Relaxed structures from a DFT study of interstitial H in amorphous In-Ga oxide (In:Ga = 1:1)

They can include metastable forms and reference structures, such as a clean host or a free molecule. Learned potentials proposed many of the starting structures, and made any amorphous part.

A periodic cell (Ga36In36O108), relaxed in r2SCAN:
180
Lattice="13.2648 0 0 0 13.2648 0 0 0 13.2648" pbc="T T T"
In 3.542 6.732 0.026
In 3.829 0.212 0.067
Ga 6.926 3.167 0.37
In 3.277 3.343 0.366
O 8.014 4.682 0.378
O 1.153 3.675 0.493
O 8.063 1.758 0.738
O 7.731 11.938 0.702
Ga 6.985 6.153 0.766
In 7.527 9.696 0.802
In 12.643 2.499 0.882
O 11.888 8.261 0.871
O 9.6 9.778 0.911
O 8.056 7.649 0.951
O 5.299 3.22 1.171
O 10.561 2.673 1.343
In 4.2 10.016 1.328
O 2.84 1.433 1.439
O 3.288 5.193 1.441
Ga 10.421 11.398 1.434
O 4.527 12.057 1.395
In 0.613 8.43 1.494
In 0.864 12.145 1.545
O 4.101 7.999 1.631
O 1.945 10.153 1.607
O 10.393 5.493 1.682
O 13.135 0.721 1.897
In 10.087 7.737 1.881
Ga 6.314 12.211 1.875
O 12.193 11.358 2.228
O 9.925 12.921 2.344
In 1.363 4.752 2.469
O 6.283 5.909 2.497
O 0.654 6.66 2.505
O 6.582 10.482 2.556
In 8.478 1.173 2.749
O 12.762 3.65 2.732
O 6.515 0.481 2.802
Ga 10.553 3.924 2.796
In 4.799 4.278 2.934
Ga 2.535 1.633 3.219
In 11.665 0.26 3.304
O 2.818 3.44 3.317
O 10.498 9.578 3.305
O 1.706 12.216 3.48
O 9.046 2.985 3.622
O 0.225 9.156 3.576
O 4.219 9.852 3.632
O 9.064 7.363 3.717
In 4.332 7.622 3.666
Ga 7.333 6.663 3.773
In 2.159 10.142 3.82
Ga 12.117 10.329 3.864
O 5.892 3.09 4.376
O 4.254 5.664 4.422
O 3.648 0.889 4.461
In 0.381 7.13 4.526
O 1.071 1.573 4.608
O 10.972 4.398 4.578
O 2.451 7.941 4.624
O 6.314 8.001 4.566
In 6.031 10.4 4.594
In 5.688 1.01 4.672
O 11.359 1.757 4.656
In 12.849 3.319 4.829
O 1.141 5.142 4.786
O 12.477 12.085 4.782
O 8.684 0.636 4.899
Ga 9.71 9.198 4.894
Ga 0.871 12.96 4.932
O 7.766 5.47 5.114
In 9.904 6.01 5.249
O 11.714 7.106 5.216
Ga 9.588 2.244 5.325
O 8.213 10.229 5.345
O 6.193 12.382 5.371
Ga 2.859 5.274 5.563
Ga 6.772 4.035 5.684
O 11.43 9.83 5.705
O 1.81 10.19 5.824
In 8.154 12.275 6.13
In 2.725 1.579 6.244
O 9.454 8.007 6.355
O 7.92 2.815 6.462
In 7.373 8.342 6.509
Ga 2.386 8.408 6.483
O 2.696 3.699 6.568
O 5.858 9.7 6.603
O 1.731 12.979 6.562
O 4.732 1.513 6.917
O 12.896 3.834 6.949
O 3.246 6.642 6.862
O 0.695 7.692 6.877
In 11.812 11.485 6.866
O 5.558 4.446 7.088
In 11.629 8.03 7.061
O 12.213 0.252 7.159
O 10.307 2.414 7.197
O 10.004 5.302 7.233
O 9.913 12.351 7.231
Ga 2.234 11.238 7.255
O 4.032 11.647 7.502
Ga 11.198 3.982 7.719
O 7.205 6.687 7.724
Ga 1.278 3.727 7.8
In 5.095 6.393 7.909
Ga 10.597 0.731 8.043
Ga 4.992 2.995 8.045
O 2.858 9.469 7.997
Ga 4.816 9.986 8.074
O 0.479 11.269 8.101
O 7.135 12.257 8.088
O 1.565 1.952 8.222
In 5.248 13.126 8.201
Ga 8.113 2.512 8.288
Ga 8.657 5.806 8.43
Ga 0.846 6.744 8.491
O 11.49 9.686 8.483
In 0.32 0.212 8.62
O 12.281 6.752 8.591
O 5.009 8.241 8.797
O 6.39 2.118 8.947
O 1.735 5.162 8.899
O 8.925 0.986 8.993
O 8.375 4.114 9.233
O 9.572 7.06 9.447
O 3.803 3.309 9.459
O 11.374 4.178 9.529
Ga 8.285 12.537 9.496
O 11.677 0.934 9.674
In 0.146 9.912 9.678
Ga 10.235 9.95 9.74
O 4.236 0.579 9.818
O 1.426 7.93 9.81
O 4.849 5.764 9.9
O 4.917 10.546 9.938
O 9.914 11.711 9.874
Ga 3.242 4.953 10.145
In 3.35 8.992 10.121
O 1.506 0.028 10.245
In 2.456 1.827 10.271
In 11.359 6.15 10.352
O 1.879 10.315 10.847
In 5.481 1.773 10.928
In 11.856 2.722 10.895
O 0.73 2.977 10.908
O 12.749 11.591 10.879
O 7.506 5.991 10.961
O 7.333 11.744 10.951
Ga 8.044 4.241 11.109
Ga 8.686 7.452 11.084
O 7.01 8.448 11.07
O 0.017 5.944 11.228
Ga 5.758 6.932 11.159
O 12.461 8.674 11.168
O 9.636 9.139 11.207
Ga 6.218 10.171 11.169
Ga 1.255 11.933 11.42
In 11.082 12.849 11.362
Ga 0.675 7.604 11.534
O 4.129 7.848 11.595
O 6.702 3.173 11.763
O 9.105 0.453 11.904
O 9.596 3.495 11.921
O 2.646 4.959 11.874
O 3.602 1.977 12.079
Ga 0.716 4.449 12.077
O 10.104 6.405 12.052
Ga 7.53 12.914 12.448
O 5.843 0.418 12.508
O 11.528 1.366 12.5
O 12.045 4.103 12.65
In 11.177 9.478 12.631
O 5.578 6.166 12.884
Ga 9.688 1.899 13.028
O 5.767 10.047 12.988
O 11.109 11.533 12.984
O 1.912 12.487 13.027
O 1.609 7.705 13.057
Ga 10.282 4.874 13.176
